Relaxed structures from a DFT study of the Σ99 (557)[1-10] symmetric tilt grain boundary in diamond-cubic Si

They can include metastable forms and reference structures, such as a clean host or a free molecule. Learned potentials proposed many of the starting structures, and made any amorphous part.

One form of the boundary (Si232), relaxed in r2SCAN:
232
Lattice="7.6993 0 0 -1.9248 19.1518 0 0 0 32.218" pbc="T T T"
Si 5.774 3.529 0.125
Si 1.926 3.526 0.163
Si 5.773 5.881 0.272
Si 1.926 5.865 0.408
Si -0.004 0.193 0.803
Si 3.854 0.192 0.804
Si -0.011 2.529 1.103
Si 3.862 2.527 1.104
Si -0.001 16.09 1.137
Si 3.852 16.102 1.159
Si 1.914 12.723 1.737
Si 5.786 12.722 1.739
Si 0 18.397 1.756
Si 3.851 18.411 1.783
Si 1.924 15.049 1.988
Si 5.777 15.047 1.993
Si -0.002 9.526 2.206
Si 3.855 9.528 2.202
Si 5.775 6.269 2.554
Si 1.928 6.261 2.742
Si 0.002 11.814 2.8
Si 3.849 11.819 2.779
Si 1.928 8.579 3.147
Si 5.775 8.572 3.155
Si -0.019 2.915 3.429
Si 3.874 2.91 3.431
Si -0.053 5.261 3.548
Si 3.907 5.258 3.551
Si 0 18.787 4.099
Si 3.856 18.809 4.135
Si 1.928 15.418 4.262
Si 5.779 15.39 4.272
Si 1.926 2.017 4.457
Si 5.78 2.04 4.575
Si 1.928 17.678 4.865
Si 5.778 17.662 4.862
Si 0.02 12.199 5.204
Si 3.835 12.201 5.196
Si 0.018 14.549 5.338
Si 3.84 14.552 5.336
Si 1.929 8.908 5.467
Si 5.779 9.071 5.481
Si 4.559 5.785 5.71
Si 6.998 5.785 5.709
Si 1.929 11.184 6.215
Si 5.777 11.294 6.214
Si -0.042 7.943 6.29
Si 3.901 7.943 6.291
Si 1.928 2.854 6.712
Si 5.778 2.807 6.949
Si 1.92 17.097 7.116
Si 5.782 17.095 7.115
Si 0.014 4.163 7.23
Si 3.844 4.163 7.231
Si 0.002 15.725 7.406
Si 3.851 15.738 7.402
Si 1.928 1.195 8.417
Si 5.777 1.1 8.503
Si -1.902 18.953 8.468
Si 1.907 18.953 8.471
Si 0.067 7.813 8.609
Si 3.792 7.812 8.61
Si 1.927 11.246 8.693
Si 5.779 11.155 8.688
Si 0.693 5.55 9.059
Si 3.165 5.551 9.06
Si 5.779 8.816 9.415
Si 1.93 8.979 9.43
Si -0.007 14.619 9.527
Si 3.864 14.625 9.519
Si -0.011 12.22 9.686
Si 3.868 12.223 9.67
Si 1.925 17.839 10.527
Si 5.785 17.852 10.53
Si 1.929 15.485 10.593
Si 5.778 15.504 10.601
Si 1.929 1.82 10.719
Si 5.776 1.812 10.763
Si 0.057 5.148 11.289
Si 3.798 5.15 11.292
Si 3.852 18.735 11.505
Si 0.008 18.751 11.491
Si 0.013 2.822 11.644
Si 3.841 2.826 11.646
Si 5.778 8.506 11.742
Si 1.927 8.511 11.753
Si 5.778 6.163 12.134
Si 0 11.81 12.094
Si 3.853 11.806 12.066
Si 1.926 6.178 12.298
Si 0.001 9.502 12.664
Si 3.853 9.502 12.66
Si 1.93 15.073 12.917
Si 5.772 15.076 12.92
Si 1.94 12.727 13.122
Si 5.761 12.73 13.125
Si 0.002 18.351 13.744
Si 3.85 18.338 13.759
Si 0.002 16.014 13.921
Si 3.849 16.002 13.948
Si 0.004 2.47 13.985
Si 3.846 2.473 13.987
Si 5.777 5.786 14.508
Si 0.002 0.198 14.617
Si 3.849 0.2 14.618
Si 1.924 5.799 14.62
Si 1.923 3.446 14.941
Si 5.776 3.45 14.916
Si -0.003 9.105 14.996
Si 3.854 9.099 14.994
Si -0.019 6.802 15.499
Si 3.87 6.797 15.496
Si 1.95 12.327 15.468
Si 5.75 12.332 15.47
Si 1.927 10.025 15.975
Si 5.772 10.031 15.979
Si 0.001 15.623 16.234
Si 3.848 15.626 16.272
Si 0.001 13.271 16.381
Si 3.848 13.287 16.517
Si 1.921 18.96 16.913
Si 5.778 18.959 16.912
Si 5.775 3.061 17.246
Si 1.913 16.625 17.213
Si 5.785 16.623 17.212
Si 1.923 3.05 17.268
Si -0.012 6.43 17.848
Si 3.861 6.429 17.846
Si 1.924 0.741 17.892
Si 5.774 0.755 17.865
Si -0.003 4.105 18.102
Si 3.851 4.102 18.097
Si 1.92 9.623 18.311
Si 5.777 9.625 18.315
Si 0 12.883 18.663
Si 1.925 7.333 18.888
Si 5.772 7.338 18.909
Si 3.847 12.89 18.851
Si -0.001 10.58 19.264
Si 3.847 10.573 19.256
Si 1.901 16.242 19.54
Si 5.794 16.237 19.538
Si 1.867 13.894 19.66
Si 5.828 13.891 19.657
Si 1.919 0.343 20.244
Si 5.774 0.365 20.208
Si 3.847 3.734 20.371
Si -0.005 3.761 20.381
Si 3.849 17.135 20.566
Si -0.005 17.112 20.684
Si -0.004 1.49 20.971
Si 3.847 1.473 20.974
Si 1.939 6.951 21.305
Si 5.755 6.953 21.313
Si 1.935 4.6 21.445
Si 5.757 4.603 21.447
Si -0.004 10.08 21.59
Si 3.845 10.244 21.576
Si -1.224 13.367 21.818
Si 1.215 13.367 21.819
Si -0.002 7.858 22.323
Si 3.846 7.968 22.324
Si 1.873 11.209 22.4
Si 5.817 11.209 22.399
Si 3.846 16.298 22.821
Si -0.004 16.344 23.058
Si -0.008 2.057 23.224
Si 3.854 2.055 23.225
Si 1.931 14.989 23.34
Si 5.76 14.989 23.339
Si 1.923 3.414 23.511
Si 5.772 3.427 23.515
Si 3.847 17.957 24.526
Si 3.867 0.199 24.58
Si 7.677 0.199 24.577
Si -0.002 18.052 24.611
Si 1.983 11.34 24.719
Si 5.707 11.339 24.718
Si 3.847 7.905 24.802
Si -0.005 7.997 24.797
Si 2.609 13.601 25.169
Si 5.081 13.601 25.168
Si 3.845 10.173 25.539
Si -0.004 10.336 25.524
Si 1.91 4.527 25.628
Si 5.781 4.533 25.636
Si 1.906 6.928 25.779
Si 5.786 6.932 25.795
Si -0.01 1.3 26.639
Si 3.849 1.313 26.636
Si -0.003 3.647 26.71
Si 3.845 3.667 26.702
Si 3.845 17.332 26.828
Si -0.001 17.34 26.872
Si 1.977 14.001 27.401
Si 5.717 14.004 27.398
Si 1.922 0.417 27.614
Si 5.767 0.401 27.6
Si 1.933 16.326 27.755
Si 5.762 16.33 27.753
Si -0.003 10.646 27.851
Si 3.848 10.641 27.862
Si 1.921 7.345 28.175
Si 5.775 7.342 28.203
Si -0.003 12.989 28.243
Si 3.849 12.974 28.407
Si 1.921 9.65 28.769
Si 5.774 9.65 28.773
Si 0.002 4.075 29.029
Si 3.845 4.079 29.026
Si 0.013 6.421 29.234
Si 3.834 6.425 29.231
Si 1.925 0.814 29.868
Si 5.773 0.8 29.853
Si 5.773 3.138 30.03
Si 1.925 3.15 30.057
Si 1.928 16.679 30.096
Si 5.77 16.681 30.094
Si -0.002 13.366 30.617
Si 3.85 13.353 30.729
Si 1.926 18.952 30.727
Si 5.772 18.954 30.726
Si -0.002 15.702 31.025
Si 5.778 10.047 31.105
Si 1.921 10.053 31.103
Si 3.851 15.706 31.05
Si 0.025 6.82 31.579
Si 3.825 6.825 31.577
Si 5.794 12.349 31.608
Si 1.905 12.355 31.605
Si 0.002 9.121 32.088
Si 3.847 9.127 32.084

One form of the boundary (Si232), relaxed in r2SCAN:
232
Lattice="7.6993 0 0 -1.9248 19.1518 0 0 0 32.0488" pbc="T T T"
Si 1.924 3.07 0.162
Si 5.776 3.077 0.189
Si 1.925 5.423 0.395
Si 5.777 5.415 0.507
Si 1.923 18.976 0.627
Si 5.779 18.974 0.627
Si 3.849 15.648 1.082
Si 0.003 15.66 1.122
Si 0.005 2.112 1.197
Si 3.847 2.114 1.196
Si 0.002 17.987 1.54
Si 3.851 17.971 1.509
Si 1.942 12.284 1.781
Si 5.76 12.287 1.778
Si 1.932 14.608 1.943
Si 5.77 14.612 1.936
Si -0.001 9.103 2.249
Si 3.856 9.105 2.253
Si 1.926 5.814 2.721
Si 0 11.408 2.808
Si 3.853 11.405 2.843
Si 5.778 5.814 2.887
Si 1.927 8.172 3.201
Si 5.778 8.17 3.224
Si 0.012 2.452 3.602
Si 3.842 2.457 3.601
Si 0.054 4.823 3.783
Si 3.801 4.826 3.781
Si 3.851 18.33 3.811
Si 0.008 18.35 3.846
Si 1.934 14.982 4.198
Si 5.777 15.011 4.184
Si 1.93 1.434 4.608
Si 5.776 1.412 4.559
Si 1.93 17.259 4.584
Si 5.779 17.278 4.585
Si -0.015 11.905 5.179
Si 3.871 11.913 5.202
Si -0.008 14.238 5.297
Si 3.87 14.251 5.318
Si 5.779 8.651 5.53
Si 1.931 8.834 5.485
Si 0.699 5.476 5.95
Si 3.16 5.476 5.949
Si 5.78 10.983 6.237
Si 1.926 11.086 6.223
Si 0.076 7.729 6.346
Si 3.785 7.728 6.345
Si 1.915 16.926 6.854
Si 5.79 16.931 6.855
Si 5.777 0.98 6.97
Si 1.928 1.108 7.052
Si 0.002 15.615 7.245
Si 3.854 15.646 7.26
Si -1.905 19.03 7.784
Si 1.91 19.026 7.781
Si 0.009 4.278 7.856
Si 3.848 4.278 7.856
Si 5.777 2.958 8.158
Si 1.928 3.033 8.423
Si -0.033 8.118 8.636
Si 3.893 8.119 8.635
Si 1.928 11.392 8.682
Si 5.778 11.498 8.672
Si 4.563 5.985 9.283
Si 6.994 5.985 9.284
Si 5.779 9.277 9.412
Si 1.93 9.128 9.452
Si 0.015 14.883 9.483
Si 3.842 14.886 9.488
Si 0.018 12.498 9.654
Si 3.837 12.5 9.66
Si 1.928 18.31 10.067
Si 5.777 18.297 10.065
Si 5.779 15.898 10.446
Si 5.779 2.401 10.54
Si 1.926 15.92 10.451
Si 1.924 2.376 10.689
Si 5.78 0.077 11.042
Si 1.925 0.046 11.077
Si -0.054 5.598 11.461
Si 3.907 5.594 11.458
Si -0.025 3.274 11.647
Si 3.878 3.268 11.644
Si 1.928 8.916 11.771
Si 5.775 8.904 11.751
Si 0.001 12.195 12.061
Si 3.85 12.2 12.08
Si 1.927 6.61 12.215
Si 5.774 6.626 12.41
Si -0.005 9.911 12.653
Si 3.857 9.913 12.659
Si 1.923 15.519 12.806
Si 5.778 15.517 12.805
Si 1.914 13.167 13.086
Si 5.785 13.167 13.084
Si 0 18.768 13.389
Si 3.85 18.784 13.36
Si 0 16.451 13.837
Si 3.851 16.466 13.812
Si -0.015 2.876 13.939
Si 3.865 2.874 13.937
Si -0.005 0.561 14.344
Si 3.855 0.559 14.344
Si 1.926 6.226 14.533
Si 5.773 6.244 14.679
Si 1.926 3.88 14.812
Si 5.772 3.884 14.862
Si 0 9.536 14.974
Si 3.848 9.543 14.981
Si 0.026 7.246 15.496
Si 3.823 7.251 15.499
Si 1.905 12.789 15.467
Si 5.793 12.785 15.464
Si 1.919 10.476 15.946
Si 5.778 10.471 15.947
Si -0.001 16.075 16.213
Si 3.85 16.082 16.186
Si 3.85 13.729 16.419
Si -0.002 13.737 16.531
Si -0.005 0.178 16.652
Si 3.852 0.176 16.651
Si 1.926 3.504 17.106
Si 5.772 3.492 17.147
Si 1.928 17.037 17.221
Si 5.77 17.039 17.221
Si 1.924 1.18 17.534
Si 5.772 1.165 17.565
Si 0.015 6.865 17.803
Si 3.833 6.868 17.805
Si 0.004 4.54 17.961
Si 3.843 4.544 17.968
Si 1.919 10.047 18.277
Si 5.775 10.049 18.274
Si 3.848 13.338 18.746
Si 5.775 7.744 18.832
Si 1.921 7.747 18.868
Si -0.003 13.338 18.912
Si -0.003 10.982 19.249
Si 3.847 10.979 19.225
Si 1.932 16.695 19.625
Si 5.762 16.7 19.626
Si 1.923 0.822 19.835
Si 1.973 14.326 19.805
Si 5.72 14.329 19.807
Si 5.766 0.801 19.87
Si -0.003 4.141 20.209
Si 3.84 4.17 20.222
Si -0.005 1.874 20.61
Si 3.844 1.893 20.608
Si -0.001 17.74 20.583
Si 3.844 17.717 20.633
Si 1.903 7.239 21.227
Si 5.79 7.247 21.203
Si 1.904 4.901 21.342
Si 5.783 4.914 21.321
Si 3.844 10.318 21.509
Si -0.005 10.5 21.555
Si 2.615 13.676 21.974
Si 5.076 13.676 21.974
Si 3.848 8.066 22.247
Si -0.006 8.169 22.262
Si 1.99 11.424 22.369
Si 5.699 11.422 22.37
Si -0.016 2.221 22.88
Si 3.86 2.226 22.878
Si -0.002 18.172 22.994
Si 3.846 18.044 23.076
Si 1.921 3.506 23.284
Si 5.773 3.537 23.27
Si 3.864 0.125 23.806
Si 7.679 0.122 23.808
Si 1.927 14.874 23.88
Si 5.765 14.874 23.88
Si -0.003 16.193 24.182
Si 3.846 16.119 24.447
Si -0.004 7.654 24.696
Si 3.847 7.759 24.707
Si 1.882 11.033 24.659
Si 5.808 11.033 24.66
Si -1.219 13.167 25.308
Si 1.211 13.167 25.307
Si -0.004 9.875 25.436
Si 1.933 4.266 25.512
Si 5.76 4.269 25.507
Si 3.845 10.023 25.476
Si 1.937 6.652 25.685
Si 5.757 6.654 25.678
Si 3.846 0.842 26.092
Si -0.003 0.855 26.089
Si 3.848 3.232 26.476
Si -0.004 3.254 26.471
Si -0.005 16.751 26.565
Si 3.85 16.776 26.713
Si -0.005 19.075 27.066
Si 3.849 19.106 27.101
Si 1.868 13.558 27.482
Si 5.829 13.554 27.485
Si 1.897 15.884 27.669
Si 5.8 15.878 27.672
Si 0 10.248 27.775
Si 3.847 10.236 27.796
Si 1.925 6.952 28.104
Si 5.773 6.957 28.086
Si 3.847 12.541 28.24
Si 0 12.526 28.435
Si 1.917 9.239 28.683
Si 5.78 9.241 28.678
Si -0.004 3.635 28.829
Si 3.852 3.633 28.831
Si -0.011 5.985 29.109
Si 3.86 5.985 29.111
Si 1.924 0.367 29.384
Si 5.775 0.384 29.414
Si 1.924 2.686 29.837
Si 5.775 2.7 29.861
Si 1.91 16.278 29.961
Si 5.79 16.276 29.963
Si 1.92 18.593 30.368
Si 5.78 18.591 30.368
Si 3.848 12.926 30.557
Si 0.001 12.908 30.704
Si 3.848 15.272 30.836
Si 0.002 15.268 30.887
Si 1.926 9.609 31.006
Si 5.774 9.616 30.998
Si -0.019 6.366 31.489
Si 3.87 6.363 31.492
Si 1.951 11.901 31.523
Si 5.749 11.905 31.52
Si -0.004 8.68 31.971
Si 3.856 8.676 31.971

The cleaved cell (Si232, net moment 2 μB), relaxed in r2SCAN:
232
Lattice="7.6993 0 0 -1.9248 19.1518 0 0 0 45.218" pbc="T T F"
Si 0.004 6.722 6.827
Si 3.853 6.724 6.824
Si 1.928 8.025 7.144
Si 5.78 8.024 7.144
Si 0.005 14.06 7.44
Si 3.854 14.061 7.427
Si 1.927 10.302 7.524
Si 5.783 10.302 7.523
Si 3.855 11.661 7.821
Si 0.005 11.666 7.857
Si 1.93 17.569 7.946
Si 5.777 17.569 7.946
Si 1.932 15.179 8.25
Si 5.777 15.179 8.248
Si 1.928 1.899 8.422
Si 5.776 1.894 8.432
Si 0.003 18.667 8.76
Si 3.852 18.662 8.774
Si 0.003 5.461 8.902
Si 3.853 5.463 8.901
Si 0.003 3.013 9.207
Si 3.852 3.015 9.208
Si 1.927 8.646 9.581
Si 5.778 8.648 9.581
Si 1.927 6.275 10.019
Si 5.777 6.278 10.017
Si 0.001 11.772 10.21
Si 3.851 11.768 10.168
Si 0.003 9.483 10.625
Si 3.852 9.484 10.621
Si 1.929 15.082 10.631
Si 5.771 15.083 10.63
Si 1.941 12.774 11.059
Si 5.76 12.775 11.058
Si 0 18.409 11.127
Si 3.85 18.402 11.143
Si 0 2.591 11.572
Si 3.849 2.593 11.574
Si 0 16.087 11.551
Si 3.85 16.08 11.576
Si 0.002 0.263 12.06
Si 3.848 0.264 12.061
Si 1.925 5.837 12.347
Si 5.777 5.842 12.344
Si 1.923 3.49 12.597
Si 5.776 3.495 12.591
Si 0.001 9.085 12.909
Si 3.85 9.08 12.906
Si 0.001 6.794 13.327
Si 3.85 6.79 13.324
Si 1.951 12.366 13.36
Si 5.748 12.367 13.359
Si 1.927 10.053 13.827
Si 5.772 10.054 13.825
Si 0 15.694 13.888
Si 3.849 15.697 13.927
Si 0 13.347 14.182
Si 3.849 13.367 14.326
Si 1.92 19.013 14.419
Si 5.778 19.013 14.42
Si 1.923 3.09 14.927
Si 5.775 3.097 14.918
Si 1.913 16.694 14.858
Si 5.785 16.694 14.858
Si 5.773 0.779 15.437
Si 1.923 0.771 15.458
Si 3.849 6.438 15.649
Si 0 6.439 15.652
Si -0.001 4.113 15.81
Si 3.849 4.111 15.805
Si 1.92 9.654 16.139
Si 5.776 9.656 16.137
Si -0.001 12.944 16.448
Si 3.847 12.957 16.646
Si 1.925 7.356 16.687
Si 5.772 7.357 16.684
Si 3.848 10.629 17.044
Si -0.002 10.633 17.052
Si 1.901 16.305 17.205
Si 5.794 16.3 17.204
Si 1.867 13.962 17.415
Si 5.828 13.959 17.414
Si 1.92 0.381 17.846
Si 5.774 0.398 17.814
Si -0.003 3.776 18.085
Si 3.846 3.75 18.074
Si 3.849 17.185 18.238
Si -0.005 17.169 18.353
Si -0.004 1.499 18.63
Si 3.848 1.484 18.632
Si 5.758 4.619 19.15
Si 1.94 6.972 19.079
Si 5.756 6.974 19.074
Si 1.935 4.616 19.153
Si -0.005 10.124 19.364
Si 3.846 10.288 19.35
Si -1.221 13.418 19.567
Si 1.214 13.419 19.566
Si -0.003 7.892 20.074
Si 3.849 8.002 20.074
Si 1.874 11.258 20.156
Si 5.817 11.259 20.159
Si 3.846 16.35 20.511
Si -0.003 16.403 20.749
Si -0.007 2.05 20.901
Si 3.854 2.048 20.902
Si 1.933 15.054 21.06
Si 5.76 15.054 21.059
Si 1.924 3.409 21.2
Si 5.773 3.423 21.201
Si 3.847 17.987 22.24
Si -0.023 0.225 22.297
Si 3.868 0.225 22.299
Si -0.002 18.086 22.327
Si -0.004 8.042 22.531
Si 3.849 7.954 22.537
Si 1.982 11.398 22.47
Si 5.708 11.396 22.475
Si 2.611 13.666 22.891
Si 5.08 13.667 22.89
Si 1.913 4.549 23.315
Si 5.782 4.554 23.321
Si 3.843 10.222 23.284
Si -0.002 10.384 23.271
Si 1.908 6.962 23.489
Si 5.787 6.963 23.503
Si -0.007 1.33 24.356
Si 3.852 1.342 24.353
Si -0.001 3.678 24.401
Si 3.847 3.696 24.395
Si 3.846 17.363 24.542
Si -0.001 17.372 24.586
Si 1.975 14.05 25.117
Si 5.719 14.052 25.115
Si 1.925 0.446 25.336
Si 5.77 0.432 25.321
Si 1.932 16.37 25.48
Si 5.763 16.373 25.478
Si 0 10.687 25.597
Si 3.844 10.684 25.608
Si 1.922 7.386 25.882
Si 5.775 7.38 25.903
Si -0.003 13.037 25.946
Si 3.849 13.024 26.115
Si 1.921 9.686 26.522
Si 5.774 9.687 26.505
Si 0.003 4.11 26.718
Si 3.845 4.114 26.715
Si 0.011 6.457 26.92
Si 3.837 6.46 26.917
Si 1.925 0.843 27.597
Si 5.773 0.832 27.58
Si 1.925 3.182 27.744
Si 5.773 3.174 27.715
Si 1.927 16.724 27.821
Si 5.772 16.726 27.819
Si -0.001 13.424 28.307
Si 3.849 13.414 28.424
Si 1.927 18.987 28.47
Si 5.771 18.989 28.469
Si 5.777 10.093 28.841
Si -0.002 15.752 28.757
Si 3.851 15.763 28.777
Si 1.921 10.095 28.871
Si 3.83 6.866 29.249
Si 0.019 6.862 29.252
Si 1.905 12.422 29.29
Si 5.794 12.415 29.279
Si -0.011 9.146 29.833
Si 3.86 9.151 29.83
Si 5.773 3.57 30.022
Si 1.925 3.559 30.065
Si 5.773 5.926 30.162
Si 1.926 5.904 30.262
Si -0.005 0.218 30.775
Si 3.854 0.22 30.775
Si -0.017 2.558 30.99
Si 3.867 2.558 30.992
Si 0 16.142 31.095
Si 3.85 16.167 31.107
Si 1.917 12.799 31.623
Si 5.785 12.809 31.611
Si 0 18.431 31.754
Si 3.849 18.46 31.792
Si 1.932 15.131 31.966
Si 5.768 15.136 31.974
Si -0.039 9.539 32.186
Si 3.889 9.541 32.183
Si 5.774 6.331 32.439
Si 1.927 6.303 32.578
Si 0 11.856 32.612
Si 3.853 11.859 32.592
Si 1.926 8.602 33.065
Si -0.035 2.947 33.303
Si 3.888 2.944 33.307
Si -0.035 5.283 33.339
Si 3.888 5.283 33.344
Si 5.774 8.578 33.259
Si 0 18.824 34.127
Si 3.852 18.875 34.179
Si 1.926 2.077 34.296
Si 1.96 15.507 34.26
Si 5.747 15.492 34.276
Si 5.778 2.134 34.521
Si -0.121 12.207 34.986
Si 3.966 12.241 34.967
Si 1.924 17.778 35.026
Si 5.778 17.771 35.026
Si 0.016 14.566 35.188
Si 1.933 11.192 35.342
Si 3.84 14.58 35.319
Si 1.926 8.872 35.426
Si 4.57 5.817 35.467
Si 6.987 5.816 35.463
Si 5.777 9.13 35.69
Si -0.009 7.864 36.323
Si 3.863 7.864 36.325
Si 5.762 11.41 36.276
Si 1.926 2.987 36.511
Si 5.776 2.889 36.929
Si 0.012 4.264 37.038
Si 3.84 4.264 37.037
Si -0.002 15.721 37.21
Si 2.037 16.805 37.319
Si 5.658 16.803 37.322
Si 1.924 0.956 37.622
Si 3.848 15.333 37.599
Si 2.013 19.028 37.696
Si 5.683 19.029 37.692
Si 0.783 6.323 37.96
Si 3.064 6.321 37.954
Si 5.774 1.073 38.393

The cleaved cell (Si232, net moment 6 μB), relaxed in r2SCAN with forces of up to 0.15 eV/Å left:
232
Lattice="7.6993 0 0 -1.9248 19.1518 0 0 0 45.218" pbc="T T F"
Si 1.914 2.991 6.532
Si 5.741 3.26 7.006
Si 3.852 15.547 7.133
Si -0.002 15.561 7.162
Si 0.12 4.058 7.498
Si 3.675 4.071 7.533
Si 1.932 16.817 7.468
Si 5.767 16.822 7.459
Si 3.811 8.053 7.837
Si -1.914 19.05 7.908
Si 1.923 19.047 7.907
Si 1.929 1.237 8.079
Si 5.778 1.213 8.107
Si 0.778 5.83 8.847
Si 3.201 5.965 8.779
Si 0.077 8.022 8.757
Si 5.786 11.209 8.856
Si 1.936 11.354 8.895
Si 5.652 8.876 9.108
Si 2.084 9.069 9.092
Si 3.874 14.638 9.335
Si -0.01 14.624 9.352
Si -0.025 12.287 9.697
Si 3.894 12.307 9.662
Si 1.931 17.804 10.03
Si 5.777 17.831 10.037
Si 1.936 1.792 10.39
Si 5.77 1.789 10.42
Si 1.934 15.459 10.388
Si 5.778 15.496 10.401
Si 0.068 5.17 11.021
Si 3.815 5.224 10.955
Si 0.012 18.702 11.047
Si 3.847 18.69 11.064
Si 0.011 2.817 11.283
Si 3.845 2.865 11.262
Si 1.9 8.489 11.468
Si 5.781 8.493 11.472
Si 5.787 6.163 11.877
Si 1.944 6.172 12.04
Si -0.002 11.823 12.028
Si 3.855 11.815 11.983
Si -0.006 9.492 12.413
Si 3.842 9.482 12.397
Si 1.932 15.078 12.712
Si 5.77 15.083 12.718
Si 1.944 12.741 12.99
Si 5.758 12.744 12.999
Si 0.003 18.329 13.338
Si 3.849 18.324 13.357
Si 0.002 2.474 13.64
Si 3.849 2.49 13.623
Si 0.003 16.015 13.686
Si 3.849 16.01 13.716
Si 0.004 0.187 14.229
Si 3.847 0.199 14.222
Si 5.779 5.778 14.245
Si 1.928 5.786 14.356
Si 1.925 3.43 14.616
Si 5.775 3.437 14.596
Si -0.004 9.089 14.743
Si 3.847 9.076 14.737
Si -0.016 6.788 15.236
Si 3.871 6.78 15.237
Si 1.953 12.334 15.301
Si 5.747 12.338 15.308
Si 1.927 10.014 15.723
Si 5.767 10.019 15.723
Si 0.002 15.634 15.992
Si 3.848 15.639 16.033
Si 0.002 13.283 16.176
Si 3.848 13.302 16.322
Si 1.92 18.96 16.547
Si 5.779 18.954 16.552
Si 1.924 3.039 16.948
Si 5.775 3.051 16.929
Si 1.912 16.639 16.948
Si 5.786 16.633 16.95
Si 1.924 0.73 17.55
Si 5.774 0.744 17.521
Si -0.009 6.415 17.581
Si 3.862 6.412 17.582
Si -0.001 4.088 17.796
Si 3.851 4.084 17.792
Si 1.921 9.608 18.055
Si 5.773 9.609 18.056
Si 0.001 12.882 18.44
Si 1.926 7.317 18.624
Si 5.774 7.322 18.643
Si 3.847 12.892 18.638
Si -0.002 10.569 19
Si 3.847 10.564 18.997
Si 1.901 16.249 19.273
Si 5.795 16.242 19.273
Si 1.868 13.9 19.418
Si 5.828 13.895 19.416
Si 1.92 0.336 19.918
Si 5.774 0.358 19.88
Si -0.003 3.746 20.076
Si 3.847 3.719 20.067
Si 3.85 17.138 20.29
Si -0.005 17.115 20.411
Si -0.003 1.475 20.658
Si 3.847 1.458 20.662
Si 1.941 6.933 21.037
Si 5.757 6.935 21.045
Si 1.935 4.581 21.145
Si 5.759 4.583 21.145
Si -0.005 10.065 21.325
Si 3.845 10.228 21.313
Si -1.221 13.361 21.568
Si 1.214 13.362 21.567
Si 0 7.84 22.055
Si 3.848 7.95 22.056
Si 1.874 11.197 22.131
Si 5.816 11.197 22.131
Si 3.846 16.296 22.543
Si -0.003 16.343 22.784
Si -0.007 2.031 22.919
Si 3.854 2.029 22.922
Si 1.932 14.993 23.069
Si 5.76 14.992 23.069
Si 1.924 3.39 23.207
Si 5.772 3.402 23.209
Si 3.866 0.186 24.297
Si 7.676 0.185 24.293
Si 3.846 17.946 24.252
Si -0.003 18.042 24.341
Si 1.982 11.333 24.449
Si 5.707 11.331 24.45
Si 3.848 7.895 24.534
Si -0.001 7.985 24.527
Si 2.611 13.598 24.885
Si 5.08 13.6 24.886
Si -0.004 10.326 25.25
Si 1.912 4.514 25.324
Si 5.781 4.52 25.33
Si 3.844 10.163 25.266
Si 1.909 6.916 25.511
Si 5.788 6.92 25.52
Si -0.008 1.295 26.349
Si 3.85 1.307 26.348
Si -0.003 3.642 26.404
Si 3.847 3.66 26.399
Si -0.002 17.332 26.602
Si 3.844 17.324 26.553
Si 1.976 14 27.109
Si 5.718 14.004 27.108
Si 1.922 0.412 27.326
Si 5.768 0.397 27.309
Si 1.933 16.321 27.487
Si 5.76 16.328 27.489
Si -0.005 10.635 27.574
Si 3.846 10.63 27.589
Si 1.924 7.334 27.918
Si 5.778 7.332 27.936
Si -0.004 12.984 27.925
Si 3.849 12.968 28.099
Si 1.918 9.644 28.5
Si 5.773 9.643 28.502
Si 0.001 4.072 28.719
Si 3.843 4.074 28.718
Si 0.012 6.41 28.974
Si 3.844 6.411 28.97
Si 1.922 0.817 29.579
Si 5.77 0.806 29.56
Si 5.772 3.144 29.715
Si 1.921 3.153 29.745
Si 1.929 16.676 29.834
Si 5.765 16.682 29.837
Si -0.004 13.368 30.282
Si 3.85 13.355 30.406
Si 1.925 18.958 30.433
Si 5.767 18.964 30.44
Si -0.003 15.69 30.747
Si 1.914 10.049 30.837
Si 5.773 10.045 30.838
Si 3.849 15.692 30.791
Si 0.027 6.801 31.329
Si 3.841 6.8 31.325
Si 1.901 12.374 31.263
Si 5.796 12.37 31.268
Si -0.005 9.103 31.812
Si 3.842 9.102 31.803
Si 5.772 3.528 32.022
Si 1.921 3.52 32.062
Si 5.786 5.862 32.275
Si 1.936 5.843 32.367
Si -0.017 0.225 32.74
Si 3.857 0.218 32.729
Si -0.016 2.569 33.027
Si 3.857 2.558 33.005
Si -0.005 16.064 33.089
Si 3.849 16.071 33.134
Si 1.899 12.763 33.594
Si 5.791 12.763 33.601
Si -0.005 18.376 33.608
Si 3.843 18.374 33.677
Si 1.914 15.082 34.023
Si 5.781 15.08 34.034
Si -0.026 9.5 34.148
Si 3.83 9.486 34.135
Si 3.842 11.804 34.509
Si 5.761 6.234 34.594
Si -0.001 11.816 34.596
Si 1.942 6.211 34.718
Si 1.899 8.526 35.083
Si 5.748 8.542 35.121
Si 3.932 2.901 35.331
Si -0.132 2.904 35.364
Si -0.017 5.241 35.602
Si 3.894 5.233 35.643
Si -0.01 18.837 35.988
Si 3.857 18.979 36.037
Si 1.909 2.009 36.066
Si 1.839 15.403 36.375
Si 5.878 15.367 36.394
Si 1.965 17.714 36.394
Si 5.737 17.689 36.429
Si 5.743 2.105 36.643
Si 3.843 12.195 36.856
Si 0.058 12.354 36.933
Si 3.844 14.506 37.158
Si 1.856 8.798 37.436
Si 6.816 6.242 37.514
Si 5.893 9.01 37.503
Si 1.926 11.137 37.643
Si 5.827 11.31 37.656
Si 0.032 14.603 37.663
Si 3.954 7.821 37.815
Si 4.56 5.641 37.891
Si -0.016 7.996 38.686
